Relaxed crystal structures

NiCoO3 (R-3), relaxed in r2SCAN+U:
{"group": "R-3", "cell": {"a": 4.826, "c": 13.183}, "sites": [["Ni", "6c", 0, 0, 0.1478], ["Co", "6c", 0, 0, 0.3445], ["O", "18f", 0.0108, 0.7015, 0.2534]]}
